Relaxed point defects in Y8As3S4 (C2/m)

Each is one defect in a periodic cell, named by the atoms that it adds and removes. Nearby atoms may have rearranged, and its site needn't be the most stable one. Unless it was free, the lattice is the bulk crystal's, which may come from another functional.

One Y vacancy (As12S16Y31), relaxed in r2SCAN:
59
Lattice="0 -11.2674 0 -11.2234 5.6337 5.6446 -22.4868 22.5348 0.0061" pbc="T T T"
Y -2.797 -5.634 0.04
Y -5.624 -2.809 0.006
Y -8.409 0 0.028
Y -11.244 2.823 0.008
Y -5.624 2.809 0.006
Y -14.036 5.634 0.042
Y -11.244 8.444 0.008
S -16.818 11.267 0.005
Y -8.443 5.634 0.09
As -11.234 -2.819 2.828
Y -8.43 -2.779 2.831
As -5.623 -2.823 2.828
Y -11.219 0 2.825
S -8.423 0 2.81
Y -5.628 0 2.796
As -11.234 2.819 2.828
Y -8.43 2.779 2.831
As -5.623 2.823 2.828
Y -14.046 2.859 2.821
Y -16.832 5.634 2.838
S -14.048 5.634 2.82
Y -11.264 5.634 2.832
Y -14.046 8.408 2.821
Y -19.671 8.503 2.809
As -16.863 8.455 2.821
Y -22.44 11.267 2.814
Y -16.909 11.267 2.805
Y -19.671 14.032 2.809
Y -25.293 14.125 2.825
As -22.477 14.082 2.824
As -16.863 14.08 2.821
S -25.288 16.901 2.824
Y -22.503 16.901 2.809
Y -25.293 19.677 2.825
As -22.477 19.721 2.824
Y -28.07 16.901 2.856
S -19.676 11.267 2.958
S -14.029 -2.815 5.642
S -11.222 0 5.642
S -14.029 2.815 5.642
As -22.45 5.634 5.638
S -16.844 5.634 5.637
Y -14.047 5.634 5.604
S -19.658 8.451 5.638
S -22.468 11.267 5.639
As -16.84 11.267 5.641
Y -28.122 14.108 5.647
S -25.289 14.085 5.646
S -19.658 14.084 5.638
As -33.671 16.901 5.648
Y -25.265 16.901 5.608
Y -33.69 19.69 5.648
Y -28.122 19.694 5.647
S -25.289 19.717 5.646
S -30.905 19.766 5.645
Y -30.912 22.535 5.6
As -28.087 22.535 5.645
S -30.905 25.304 5.645
Y -33.69 25.379 5.648

One S vacancy (As12S15Y32), relaxed in r2SCAN:
59
Lattice="0 -11.2674 0 -11.2234 5.6337 5.6446 -22.4868 22.5348 0.0061" pbc="T T T"
Y 0 -8.456 0
As -5.614 -5.634 0.008
Y -2.81 -5.634 0.037
S -8.431 -2.817 0.002
Y -5.616 -2.81 0.004
Y 0 -2.812 0
As 0 0 0
Y -11.243 2.833 0.003
S -8.431 2.817 0.002
Y -5.616 2.81 0.004
Y -14.04 5.634 0.049
S -11.243 5.634 0.003
S -19.673 8.448 0.009
Y -11.243 8.434 0.003
S -14.056 8.45 0.004
Y -19.658 11.267 0.048
S -16.867 11.267 0.011
As -11.243 11.267 0.003
S -19.673 14.087 0.009
S -14.056 14.084 0.004
Y -8.409 0 0.051
As -11.233 -2.808 2.829
Y -8.426 -2.77 2.829
As -5.612 -2.817 2.822
Y -11.22 0 2.819
S -8.412 0 2.819
Y -5.63 0 2.805
Y -14.038 2.842 2.828
As -11.233 2.808 2.829
Y -8.426 2.77 2.829
As -5.612 2.817 2.822
Y -16.829 5.634 2.839
S -14.041 5.634 2.825
Y -11.246 5.634 2.802
Y -14.038 8.426 2.828
Y -19.673 8.475 2.823
As -16.855 8.451 2.825
Y -22.464 11.267 2.849
S -19.669 11.267 2.826
Y -16.882 11.267 2.812
Y -25.284 14.131 2.821
As -22.477 14.093 2.822
Y -19.673 14.06 2.823
As -16.855 14.084 2.825
Y -28.08 16.901 2.845
S -25.298 16.901 2.832
Y -22.49 16.901 2.832
Y -25.284 19.671 2.821
As -22.477 19.709 2.822
S -14.037 2.814 5.641
S -16.843 5.634 5.64
Y -14.052 5.634 5.603
S -14.037 8.453 5.641
Y -19.67 11.267 5.602
Y -28.094 14.091 5.647
Y -25.301 16.901 5.6
Y -28.094 19.711 5.647
Y -30.9 22.535 5.614
As -28.097 22.535 5.643
